Relaxed crystal structures

La2VTe5 (P4/mmm), relaxed in r2SCAN+rVV10:
{"group": "P4/mmm", "cell": {"a": 4.465, "c": 12.163}, "sites": [["La", "2g", 0, 0, 0.2866], ["V", "1c", 0.5, 0.5, 0], ["Te", "1a", 0, 0, 0], ["Te", "2e", 0, 0.5, 0.5], ["Te", "2h", 0.5, 0.5, 0.2244]]}

La2VTe5 (Pbam), relaxed in r2SCAN+rVV10:
{"group": "Pbam", "cell": {"a": 12.611, "b": 8.722, "c": 4.346}, "sites": [["La", "4h", 0.3249, 0.0829, 0.5], ["V", "2a", 0, 0, 0], ["Te", "2c", 0, 0.5, 0], ["Te", "4g", 0.1996, 0.8662, 0], ["Te", "4h", 0.0637, 0.1829, 0.5]]}

La2VTe5 (P1), relaxed in r2SCAN+rVV10:
{"group": "P1", "cell": {"a": 6.522, "b": 10.196, "c": 34.167, "alpha": 88.38, "beta": 89.98, "gamma": 71.42}, "sites": [["La", "1a", 0, 0, 0], ["La", "1a", 0.0024, 0.9701, 0.2699], ["La", "1a", 0.0158, 0.9429, 0.539], ["La", "1a", 0.161, 0.6534, 0.1226], ["La", "1a", 0.1752, 0.6239, 0.3917], ["La", "1a", 0.1998, 0.6004, 0.6592], ["La", "1a", 0.3227, 0.3332, 0.0036], ["La", "1a", 0.3354, 0.3037, 0.2697], ["La", "1a", 0.3481, 0.2752, 0.5401], ["La", "1a", 0.4955, 0.985, 0.1224], ["La", "1a", 0.5082, 0.9581, 0.3916], ["La", "1a", 0.5374, 0.9231, 0.6601], ["La", "1a", 0.6398, 0.66, 0.0004], ["La", "1a", 0.6687, 0.6373, 0.27], ["La", "1a", 0.6829, 0.6083, 0.5386], ["La", "1a", 0.8277, 0.3192, 0.1233], ["La", "1a", 0.8327, 0.2644, 0.6624], ["La", "1a", 0.8415, 0.2908, 0.3913], ["V", "1a", 0.0057, 0.8555, 0.8791], ["V", "1a", 0.1592, 0.4303, 0.8787], ["V", "1a", 0.1968, 0.4514, 0.7792], ["V", "1a", 0.3527, 0.0458, 0.8782], ["V", "1a", 0.4086, 0.0492, 0.7809], ["V", "1a", 0.5772, 0.6476, 0.7827], ["V", "1a", 0.5791, 0.6369, 0.8773], ["V", "1a", 0.8059, 0.2517, 0.8774], ["V", "1a", 0.9472, 0.8632, 0.7807], ["Te", "1a", 0.0072, 0.9603, 0.3668], ["Te", "1a", 0.0131, 0.4476, 0.4653], ["Te", "1a", 0.0274, 0.9339, 0.6353], ["Te", "1a", 0.04, 0.0561, 0.8262], ["Te", "1a", 0.1179, 0.2543, 0.7399], ["Te", "1a", 0.119, 0.2277, 0.9304], ["Te", "1a", 0.1473, 0.6634, 0.0256], ["Te", "1a", 0.1658, 0.1438, 0.1963], ["Te", "1a", 0.17, 0.6345, 0.2948], ["Te", "1a", 0.1778, 0.1182, 0.4654], ["Te", "1a", 0.1857, 0.606, 0.5628], ["Te", "1a", 0.2303, 0.6471, 0.8297], ["Te", "1a", 0.3036, 0.8528, 0.7368], ["Te", "1a", 0.3267, 0.3217, 0.099], ["Te", "1a", 0.3302, 0.839, 0.9289], ["Te", "1a", 0.3319, 0.8115, 0.1962], ["Te", "1a", 0.3402, 0.2936, 0.3666], ["Te", "1a", 0.3408, 0.2648, 0.638], ["Te", "1a", 0.3455, 0.7838, 0.4651], ["Te", "1a", 0.4586, 0.2482, 0.8314], ["Te", "1a", 0.4977, 0.4791, 0.1964], ["Te", "1a", 0.4982, 0.9945, 0.0254], ["Te", "1a", 0.5036, 0.9677, 0.2947], ["Te", "1a", 0.5128, 0.4378, 0.9255], ["Te", "1a", 0.5128, 0.4475, 0.4652], ["Te", "1a", 0.5193, 0.455, 0.7314], ["Te", "1a", 0.5191, 0.9398, 0.5633], ["Te", "1a", 0.6434, 0.8498, 0.8331], ["Te", "1a", 0.6588, 0.6548, 0.0975], ["Te", "1a", 0.6657, 0.1438, 0.1963], ["Te", "1a", 0.6738, 0.6268, 0.3668], ["Te", "1a", 0.6775, 0.1183, 0.4653], ["Te", "1a", 0.6951, 0.597, 0.6346], ["Te", "1a", 0.7087, 0.0498, 0.922], ["Te", "1a", 0.7136, 0.0652, 0.7304], ["Te", "1a", 0.822, 0.3292, 0.0267], ["Te", "1a", 0.8318, 0.8115, 0.1962], ["Te", "1a", 0.8367, 0.3011, 0.2945], ["Te", "1a", 0.8463, 0.2729, 0.5644], ["Te", "1a", 0.8457, 0.4393, 0.8257], ["Te", "1a", 0.8455, 0.784, 0.465], ["Te", "1a", 0.9005, 0.6643, 0.7342], ["Te", "1a", 0.9217, 0.6432, 0.9231], ["Te", "1a", 0.9951, 0.9888, 0.0972], ["Te", "1a", 0.9979, 0.4791, 0.1964]]}

La2VTe5 (P21/m), relaxed in r2SCAN+rVV10:
{"group": "P2_1/m", "cell": {"a": 8.985, "b": 4.317, "c": 12.757, "beta": 94.02}, "sites": [["La", "2e", 0.8571, 0.25, 0.3252], ["La", "2e", 0.3566, 0.25, 0.3292], ["V", "2e", 0.8214, 0.25, 0.0001], ["Te", "2e", 0.6197, 0.75, 0.4111], ["Te", "2e", 0.1109, 0.75, 0.4029], ["Te", "2e", 0.7369, 0.75, 0.1263], ["Te", "2e", 0.4225, 0.75, 0.1438], ["Te", "2e", 0.0875, 0.25, 0.1293]]}

La2VTe5 (Pm), relaxed in r2SCAN+rVV10:
{"group": "Pm", "cell": {"a": 13.697, "b": 4.374, "c": 24.732, "beta": 98.04}, "sites": [["La", "1a", 0.103, 0, 0.233], ["La", "1a", 0.4335, 0, 0.2108], ["La", "1a", 0.7662, 0, 0.2099], ["La", "1b", 0.3136, 0.5, 0.3932], ["La", "1b", 0.6436, 0.5, 0.3879], ["La", "1b", 0.9764, 0.5, 0.3947], ["La", "1a", 0.1997, 0, 0.6087], ["La", "1a", 0.5267, 0, 0.6007], ["La", "1a", 0.8672, 0, 0.6013], ["La", "1b", 0.4148, 0.5, 0.7888], ["La", "1b", 0.7368, 0.5, 0.7571], ["La", "1b", 1.0779, 0.5, 0.7867], ["V", "1a", 0.2439, 0, 0.0569], ["V", "1a", 0.7385, 0, 0.0551], ["V", "1b", 0.4911, 0.5, 0.0504], ["V", "1a", 0.2158, 0, 0.9372], ["V", "1a", 0.7061, 0, 0.9378], ["V", "1b", 0.9632, 0.5, 0.9448], ["Te", "1b", 0.2777, 0.5, 0.2566], ["Te", "1b", 0.6081, 0.5, 0.2512], ["Te", "1b", 0.9441, 0.5, 0.26], ["Te", "1a", 0.1379, 0, 0.3649], ["Te", "1a", 0.4674, 0, 0.3527], ["Te", "1a", 0.8017, 0, 0.3537], ["Te", "1a", 0.3368, 0, 0.4993], ["Te", "1a", 0.6701, 0, 0.4942], ["Te", "1a", 1.0068, 0, 0.5004], ["Te", "1b", 0.1724, 0.5, 0.5014], ["Te", "1b", 0.5039, 0.5, 0.4952], ["Te", "1b", 0.837, 0.5, 0.496], ["Te", "1b", 0.3753, 0.5, 0.6428], ["Te", "1b", 0.7032, 0.5, 0.6276], ["Te", "1b", 1.0413, 0.5, 0.6431], ["Te", "1a", 0.2351, 0, 0.7461], ["Te", "1a", 0.5643, 0, 0.7386], ["Te", "1a", 0.899, 0, 0.7375], ["Te", "1a", 0.087, 0, 0.1086], ["Te", "1a", 0.5753, 0, 0.1135], ["Te", "1b", 0.3415, 0.5, 0.1145], ["Te", "1b", 0.8198, 0.5, 0.1195], ["Te", "1a", 1.0282, 0, 0.8804], ["Te", "1a", 0.5145, 0, 0.8802], ["Te", "1b", 0.2688, 0.5, 0.8797], ["Te", "1b", 0.7775, 0.5, 0.8827], ["Te", "1a", 0.4064, 0, -0.0114], ["Te", "1a", 0.904, 0, 0.0036], ["Te", "1b", 0.6434, 0.5, -0.0063], ["Te", "1b", 0.1522, 0.5, -0.0007]]}

La2VTe5 (P-1), relaxed in r2SCAN+rVV10:
{"group": "P-1", "cell": {"a": 4.409, "b": 9.291, "c": 23.314, "alpha": 85.65, "beta": 89.13, "gamma": 89.96}, "sites": [["La", "2i", 0.2305, 0.1917, 0.1487], ["La", "2i", 0.2516, 0.2772, 0.7497], ["La", "2i", 0.2563, 0.1764, 0.3454], ["La", "2i", 0.2634, 0.2359, 0.9499], ["V", "2i", 0.2507, 0.8482, 0.4568], ["V", "2i", 0.2587, 0.5593, 0.4221], ["Te", "2i", 0.2172, 0.488, 0.0517], ["Te", "2i", 0.2285, 0.5562, 0.639], ["Te", "2i", 0.2381, 0.8372, 0.1484], ["Te", "2i", 0.2493, 0.9567, 0.564], ["Te", "2i", 0.2503, 0.3376, 0.5104], ["Te", "2i", 0.2454, 0.8045, 0.3412], ["Te", "2i", 0.2553, 0.8774, 0.9512], ["Te", "2i", 0.2567, 0.913, 0.7528], ["Te", "2i", 0.2546, 0.4527, 0.2439], ["Te", "2i", 0.2984, 0.5298, 0.8504]]}
